Relaxed structures: I41md NbAs(101) on P6/mmm TiB2(0001)

3 cells of NbAs(101) on 8 of TiB2(0001), with [13-1] along [5-4-10]; the film is strained by +1.2% and −0.9% in the plane and −0.1% along its normal. The learned potential PET-MAD placed the film on the substrate, for up to three pairs of terminations. DFT then relaxed up to 6 Å on each side of the interface, with the rest of the substrate held and the rest of the film rigid, and the same atoms of each slab alone.

The interface (24 As, 64 B, 24 Nb and 32 Ti atoms), relaxed in r2SCAN+rVV10:
144
Lattice="-1.5132 7.8629 0 -7.5661 -2.621 0 0 0 38.4" pbc="T T F"
B -6.056 -1.75 6.531
B -7.567 -0.876 6.531
B -4.541 -0.876 6.531
B -7.569 0.871 6.531
B -4.543 0.871 6.531
B -1.516 0.871 6.531
B -6.054 1.745 6.531
B -3.028 1.745 6.531
B -6.056 3.492 6.531
B -3.029 3.492 6.531
B -7.567 4.366 6.531
B -4.541 4.366 6.531
B -1.514 4.366 6.531
B -4.543 6.113 6.531
B -1.516 6.113 6.531
B -3.028 6.987 6.531
Ti -6.054 -0.002 8.027
Ti -3.028 -0.002 8.027
Ti -7.568 2.619 8.027
Ti -4.541 2.619 8.027
Ti -1.515 2.619 8.027
Ti -6.054 5.24 8.027
Ti -3.028 5.24 8.027
Ti -1.515 7.861 8.027
B -6.053 -1.748 9.665
B -7.566 -0.875 9.665
B -4.54 -0.875 9.665
B -7.566 0.873 9.665
B -4.54 0.873 9.665
B -1.514 0.873 9.665
B -6.053 1.746 9.665
B -3.027 1.746 9.665
B -6.053 3.494 9.665
B -3.027 3.494 9.665
B -7.566 4.367 9.665
B -4.54 4.367 9.665
B -1.513 4.367 9.665
B -4.54 6.115 9.665
B -1.514 6.115 9.665
B -3.027 6.988 9.665
Ti -6.053 0 11.266
Ti -3.026 0 11.266
Ti 0 0 11.266
Ti -7.566 2.621 11.266
Ti -4.54 2.621 11.266
Ti -1.513 2.621 11.266
Ti -6.053 5.242 11.266
Ti -3.026 5.242 11.266
B -6.053 -1.747 12.875
B -7.566 -0.874 12.875
B -4.54 -0.874 12.875
B -7.566 0.874 12.875
B -4.54 0.874 12.875
B -1.513 0.874 12.875
B -6.053 1.747 12.875
B -3.026 1.747 12.875
B -6.053 3.495 12.875
B -3.026 3.495 12.875
B -7.566 4.368 12.875
B -4.54 4.368 12.875
B -1.513 4.368 12.875
B -4.54 6.116 12.875
B -1.513 6.116 12.875
B -3.026 6.989 12.875
Ti -6.051 -0.003 14.478
Ti -3.023 0.006 14.483
Ti -7.566 2.621 14.479
Ti -4.542 2.621 14.486
Ti -1.515 2.618 14.493
Ti -9.078 5.24 14.486
Ti -6.054 5.239 14.48
Ti -3.03 5.242 14.478
B -6.053 -1.757 16.079
B -7.554 -0.886 16.109
B -4.531 -0.878 16.089
B -7.56 0.878 16.084
B -4.533 0.879 16.098
B -1.505 0.874 16.119
B -6.056 1.749 16.092
B -3.03 1.754 16.119
B -6.06 3.49 16.116
B -3.043 3.498 16.109
B -7.566 4.36 16.116
B -4.549 4.363 16.079
B -1.512 4.376 16.084
B -4.547 6.121 16.089
B -1.51 6.114 16.092
B -3.026 6.998 16.098
Ti -6.007 -0.005 17.592
Ti -1.489 2.663 17.613
Ti -3.055 5.279 17.592
Ti -3.002 0.042 17.692
Ti -7.588 2.584 17.72
Ti -4.624 2.598 17.707
Ti -9.057 5.157 17.707
Ti -6.049 5.249 17.655
As -6.1 -1.655 19.559
As -4.438 4.375 19.559
As -1.46 2.717 19.986
Nb -3.62 -1.024 20.126
Nb -6.62 0.915 20.119
Nb -1.952 5.211 20.119
Nb -6.791 3.967 20.681
Nb -0.762 0.497 20.904
Nb -3.732 2.211 20.905
As -4.947 0.217 21.997
As -3.394 6.309 21.997
As -7.922 2.006 22.051
As -5.06 3.502 22.76
As -8.059 5.234 22.76
As -2.026 1.737 22.854
Nb -7.136 -0.129 23.397
Nb -2.599 4.242 23.397
Nb -5.619 5.997 23.365
Nb -1.185 -0.331 24.208
Nb -4.236 1.431 24.207
Nb -7.239 3.19 24.224
As -5.407 -0.624 25.307
As -0.867 3.744 25.307
As -3.893 5.491 25.307
As -2.499 0.916 26.128
As -5.526 2.664 26.128
As -8.552 4.411 26.128
Nb -7.618 -0.961 26.691
Nb -3.079 3.408 26.691
Nb -6.105 5.155 26.691
Nb -4.703 0.593 27.525
Nb -7.729 2.34 27.525
Nb -3.19 6.708 27.525
As -5.901 -1.48 28.579
As -1.361 2.889 28.579
As -4.388 4.636 28.579
As -2.987 0.065 29.497
As -6.014 1.813 29.497
As -1.474 6.181 29.497
Nb -0.513 0.863 30.041
Nb -3.539 2.611 30.041
Nb -6.566 4.358 30.041
Nb -5.255 -0.37 30.715
Nb -8.282 1.377 30.715
Nb -3.742 5.745 30.715
As -1.808 2.14 31.985
As -4.834 3.887 31.985
As -7.861 5.635 31.985

The strained slab of I41md NbAs(101) alone (24 As and 24 Nb atoms), relaxed in r2SCAN+rVV10:
48
Lattice="-1.5132 7.8629 0 -7.5661 -2.621 0 0 0 25.6" pbc="T T F"
As -6.094 -1.816 6.548
As -1.554 2.552 6.547
As -4.581 4.299 6.548
Nb -3.693 -1.151 7.237
Nb -6.719 0.596 7.237
Nb -2.179 4.965 7.237
Nb -0.685 0.564 7.992
Nb -3.711 2.311 7.992
Nb -6.737 4.059 7.992
As -4.907 0.24 9.018
As -7.934 1.987 9.018
As -3.394 6.356 9.018
As -2.009 1.766 9.89
As -5.035 3.513 9.89
As -8.061 5.26 9.89
Nb -7.124 -0.105 10.401
Nb -2.584 4.263 10.401
Nb -5.611 6.01 10.401
Nb -1.201 -0.331 11.24
Nb -4.228 1.416 11.24
Nb -7.254 3.164 11.24
As -5.411 -0.633 12.343
As -0.871 3.736 12.343
As -3.898 5.483 12.343
As -2.504 0.908 13.164
As -5.53 2.655 13.164
As -8.557 4.402 13.164
Nb -7.623 -0.969 13.727
Nb -3.083 3.399 13.727
Nb -6.11 5.147 13.727
Nb -4.707 0.584 14.56
Nb -7.734 2.332 14.56
Nb -3.194 6.7 14.56
As -5.906 -1.488 15.615
As -1.366 2.88 15.615
As -4.392 4.628 15.615
As -2.992 0.057 16.532
As -6.019 1.804 16.532
As -1.479 6.173 16.532
Nb -0.517 0.855 17.077
Nb -3.544 2.602 17.077
Nb -6.57 4.349 17.077
Nb -5.26 -0.379 17.751
Nb -8.286 1.368 17.751
Nb -3.747 5.737 17.751
As -1.812 2.131 19.021
As -4.839 3.879 19.021
As -7.865 5.626 19.021

The interface (24 As, 64 B, 24 Nb and 32 Ti atoms), relaxed in r2SCAN+rVV10:
144
Lattice="-1.5132 7.8629 0 -7.5661 -2.621 0 0 0 38.4" pbc="T T F"
B -6.056 -1.75 6.832
B -7.567 -0.876 6.832
B -4.541 -0.876 6.832
B -7.569 0.871 6.832
B -4.543 0.871 6.832
B -1.516 0.871 6.832
B -6.054 1.745 6.832
B -3.028 1.745 6.832
B -6.056 3.492 6.832
B -3.029 3.492 6.832
B -7.567 4.366 6.832
B -4.541 4.366 6.832
B -1.514 4.366 6.832
B -4.543 6.113 6.832
B -1.516 6.113 6.832
B -3.028 6.987 6.832
Ti -6.054 -0.002 8.328
Ti -3.028 -0.002 8.328
Ti -7.568 2.619 8.328
Ti -4.541 2.619 8.328
Ti -1.515 2.619 8.328
Ti -6.054 5.24 8.328
Ti -3.028 5.24 8.328
Ti -1.515 7.861 8.328
B -6.053 -1.748 9.966
B -7.566 -0.875 9.966
B -4.54 -0.875 9.966
B -7.566 0.873 9.966
B -4.54 0.873 9.966
B -1.514 0.873 9.966
B -6.053 1.746 9.966
B -3.027 1.746 9.966
B -6.053 3.494 9.966
B -3.027 3.494 9.966
B -7.566 4.367 9.966
B -4.54 4.367 9.966
B -1.513 4.367 9.966
B -4.54 6.115 9.966
B -1.514 6.115 9.966
B -3.027 6.988 9.966
Ti -6.053 0 11.567
Ti -3.026 0 11.567
Ti 0 0 11.567
Ti -7.566 2.621 11.567
Ti -4.54 2.621 11.567
Ti -1.513 2.621 11.567
Ti -6.053 5.242 11.567
Ti -3.026 5.242 11.567
B -6.053 -1.747 13.177
B -7.566 -0.874 13.177
B -4.54 -0.874 13.177
B -7.566 0.874 13.177
B -4.54 0.874 13.177
B -1.513 0.874 13.177
B -6.053 1.747 13.177
B -3.026 1.747 13.177
B -6.053 3.495 13.177
B -3.026 3.495 13.177
B -7.566 4.368 13.177
B -4.54 4.368 13.177
B -1.513 4.368 13.177
B -4.54 6.116 13.177
B -1.513 6.116 13.177
B -3.026 6.989 13.177
Ti -6.049 0.004 14.789
Ti -3.025 0.003 14.787
Ti -0.012 0 14.785
Ti -7.569 2.616 14.785
Ti -4.534 2.611 14.785
Ti -1.512 2.623 14.788
Ti -6.055 5.239 14.773
Ti -3.025 5.247 14.789
B -6.067 -1.745 16.386
B -7.563 -0.869 16.383
B -4.53 -0.876 16.384
B -7.559 0.878 16.413
B -4.525 0.871 16.402
B -1.518 0.875 16.417
B -6.042 1.743 16.421
B -3.024 1.744 16.417
B -6.049 3.47 16.371
B -3.024 3.5 16.382
B -7.59 4.359 16.371
B -4.531 4.358 16.386
B -1.514 4.377 16.413
B -4.547 6.123 16.384
B -1.523 6.123 16.421
B -3.036 7.002 16.402
Ti -6.097 5.165 17.803
Ti -5.981 -0.003 17.939
Ti -1.516 2.618 17.892
Ti -3.065 5.303 17.939
Ti -0.034 0.036 18.002
Ti -4.492 2.61 18.002
Ti -7.533 2.677 17.996
Ti -3.039 -0.021 18.065
As -7.478 -0.482 19.785
As -2.736 3.769 19.785
As -5.652 5.947 19.895
As -4.55 1.049 20.245
As -2.875 7.071 20.244
As -7.511 2.725 20.519
Nb -2.065 1.67 21.037
Nb -5.068 3.561 20.968
Nb -8.008 5.259 20.97
Nb -6.626 0.69 21.917
Nb -2.15 5.094 21.917
Nb -3.57 -0.934 22.004
As -0.265 1.237 22.939
As -3.343 3.014 22.939
As -6.317 4.793 22.964
As -7.966 1.936 23.798
As -4.94 0.219 23.851
As -3.4 6.32 23.852
Nb -2.473 0.967 24.337
Nb -5.523 2.705 24.341
Nb -8.521 4.436 24.341
Nb -7.154 -0.152 25.177
Nb -2.614 4.216 25.177
Nb -5.641 5.964 25.177
As -0.772 0.419 26.277
As -3.799 2.167 26.277
As -6.825 3.914 26.277
As -5.471 -0.731 27.105
As -0.931 3.638 27.105
As -3.958 5.385 27.105
Nb -3.009 0.037 27.577
Nb -6.035 1.784 27.577
Nb -1.496 6.152 27.577
Nb -7.65 -1.009 28.54
Nb -3.111 3.359 28.54
Nb -6.137 5.106 28.54
As -4.329 1.243 29.416
As -7.355 2.99 29.416
As -2.816 7.358 29.416
As -5.939 -1.539 30.603
As -1.399 2.829 30.603
As -4.426 4.576 30.603
Nb -3.4 -0.644 30.911
Nb -6.427 1.103 30.911
Nb -1.887 5.472 30.911
Nb -0.777 0.423 31.618
Nb -3.804 2.17 31.618
Nb -6.83 3.917 31.618

The strained slab of I41md NbAs(101) alone (24 As and 24 Nb atoms), relaxed in r2SCAN+rVV10:
48
Lattice="-1.5132 7.8629 0 -7.5661 -2.621 0 0 0 25.6" pbc="T T F"
As -7.313 -0.421 6.824
As -2.773 3.948 6.824
As -5.799 5.695 6.824
As -4.446 1.05 7.656
As -7.472 2.797 7.656
As -2.933 7.165 7.656
Nb -1.982 1.822 8.185
Nb -5.009 3.569 8.185
Nb -8.035 5.316 8.185
Nb -3.629 -1.03 8.993
Nb -6.655 0.717 8.993
Nb -2.115 5.085 8.993
As -0.275 1.284 10.12
As -3.302 3.031 10.12
As -6.328 4.778 10.12
As -4.941 0.191 10.961
As -7.967 1.939 10.961
As -3.428 6.307 10.961
Nb -2.487 0.947 11.518
Nb -5.514 2.694 11.518
Nb -8.54 4.442 11.518
Nb -7.145 -0.132 12.35
Nb -2.606 4.236 12.35
Nb -5.632 5.984 12.35
As -0.763 0.439 13.449
As -3.79 2.187 13.449
As -6.816 3.934 13.449
As -5.462 -0.711 14.278
As -0.923 3.658 14.278
As -3.949 5.405 14.278
Nb -3 0.057 14.749
Nb -6.027 1.804 14.749
Nb -1.487 6.172 14.749
Nb -7.642 -0.989 15.713
Nb -3.102 3.379 15.713
Nb -6.128 5.126 15.713
As -4.32 1.263 16.588
As -7.347 3.01 16.588
As -2.807 7.378 16.588
As -5.931 -1.52 17.775
As -1.391 2.849 17.775
As -4.417 4.596 17.775
Nb -3.392 -0.624 18.084
Nb -6.418 1.123 18.084
Nb -1.878 5.491 18.084
Nb -0.769 0.443 18.79
Nb -3.795 2.19 18.79
Nb -6.822 3.937 18.79

The interface (24 As, 64 B, 24 Nb and 32 Ti atoms), relaxed in r2SCAN+rVV10:
144
Lattice="-1.5132 7.8629 0 -7.5661 -2.621 0 0 0 38.4" pbc="T T F"
Ti -6.055 0 6.654
Ti -3.029 0 6.654
Ti -0.003 0 6.654
Ti -7.569 2.621 6.654
Ti -4.542 2.621 6.654
Ti -1.516 2.621 6.654
Ti -6.055 5.242 6.654
Ti -3.029 5.242 6.654
B -6.055 -1.748 8.227
B -7.568 -0.875 8.226
B -4.542 -0.875 8.226
B -7.568 0.873 8.227
B -4.542 0.873 8.227
B -1.515 0.873 8.227
B -6.055 1.746 8.226
B -3.029 1.746 8.226
B -6.055 3.494 8.227
B -3.029 3.494 8.227
B -7.568 4.367 8.226
B -4.542 4.367 8.226
B -1.516 4.367 8.226
B -4.542 6.115 8.227
B -1.515 6.115 8.227
B -3.029 6.988 8.226
Ti -6.054 0 9.855
Ti -3.027 0 9.855
Ti -0.001 0 9.855
Ti -7.567 2.621 9.855
Ti -4.54 2.621 9.855
Ti -1.514 2.621 9.855
Ti -6.054 5.242 9.855
Ti -3.027 5.242 9.855
B -6.053 -1.747 11.449
B -7.566 -0.874 11.449
B -4.54 -0.874 11.449
B -7.566 0.874 11.449
B -4.54 0.874 11.449
B -1.513 0.874 11.449
B -6.053 1.747 11.449
B -3.026 1.747 11.449
B -6.053 3.495 11.449
B -3.026 3.495 11.449
B -7.566 4.368 11.449
B -4.54 4.368 11.449
B -1.513 4.368 11.449
B -4.54 6.116 11.449
B -1.513 6.116 11.449
B -3.026 6.989 11.449
Ti -6.053 0 13.058
Ti -3.026 0 13.058
Ti 0 0 13.058
Ti -7.566 2.621 13.058
Ti -4.54 2.621 13.058
Ti -1.513 2.621 13.058
Ti -6.053 5.242 13.058
Ti -3.026 5.242 13.058
B -1.514 0.876 14.65
B -7.564 4.369 14.65
B -6.052 -1.746 14.659
B -7.566 -0.872 14.659
B -4.539 -0.872 14.655
B -7.565 0.875 14.655
B -4.541 0.878 14.657
B -6.048 1.748 14.657
B -3.026 1.75 14.657
B -6.051 3.496 14.657
B -3.028 3.495 14.66
B -4.539 4.367 14.66
B -1.515 4.367 14.654
B -4.54 6.113 14.654
B -1.515 6.115 14.656
B -3.026 6.988 14.656
Ti -3.037 -0.004 16.238
Ti -7.564 2.61 16.238
Ti -7.563 -2.616 16.253
Ti -6.057 -0.008 16.278
Ti -1.519 2.628 16.26
Ti -4.52 2.654 16.282
Ti -6.044 5.241 16.26
Ti -3.034 5.228 16.269
B -1.507 0.889 17.73
B -7.556 4.381 17.73
B -4.539 -0.878 17.818
B -7.57 0.871 17.818
B -4.537 0.88 17.779
B -6.048 1.752 17.779
B -1.522 4.356 17.83
B -4.546 6.101 17.83
B -1.481 6.119 17.831
B -3.039 7.019 17.831
B -2.988 1.76 17.873
B -6.06 3.534 17.873
B -6.073 -1.765 17.966
B -7.57 -0.901 17.966
B -3.004 3.509 17.962
B -4.538 4.395 17.962
Nb -4.597 2.521 19.631
As -4.158 -0.058 19.743
As -7.048 1.611 19.743
As -2.455 6.228 19.771
Nb -1.604 0.792 19.952
Nb -7.589 4.248 19.952
Nb -1.831 3.889 20.67
Nb -4.794 5.599 20.67
Nb -6.423 -0.644 20.753
As -3.024 1.883 21.818
As -5.935 3.563 21.819
As -7.533 -2.566 21.927
As -3.108 5.098 22.648
As -4.632 -1.048 22.659
As -7.668 0.705 22.659
Nb -2.199 -0.253 23.2
Nb -5.204 1.468 23.224
Nb -8.197 3.21 23.2
Nb -6.828 -1.346 24.063
Nb -2.306 3.023 24.052
Nb -5.305 4.755 24.052
As -3.479 0.961 25.142
As -6.505 2.708 25.142
As -1.966 7.077 25.142
As -0.572 2.502 25.964
As -3.598 4.249 25.964
As -6.625 5.996 25.964
Nb -5.691 0.625 26.526
Nb -1.151 4.993 26.526
Nb -4.178 6.74 26.526
Nb -7.315 -2.19 27.36
Nb -2.775 2.178 27.36
Nb -5.802 3.925 27.36
As -3.974 0.106 28.415
As -7 1.853 28.415
As -2.46 6.221 28.415
As -1.06 1.651 29.332
As -4.086 3.398 29.332
As -7.113 5.145 29.332
Nb -6.152 -0.172 29.877
Nb -1.612 4.196 29.877
Nb -4.638 5.943 29.877
Nb -3.328 1.215 30.55
Nb -6.354 2.962 30.55
Nb -1.815 7.33 30.55
As -4.42 -0.643 31.821
As -7.446 1.104 31.821
As -2.907 5.473 31.821
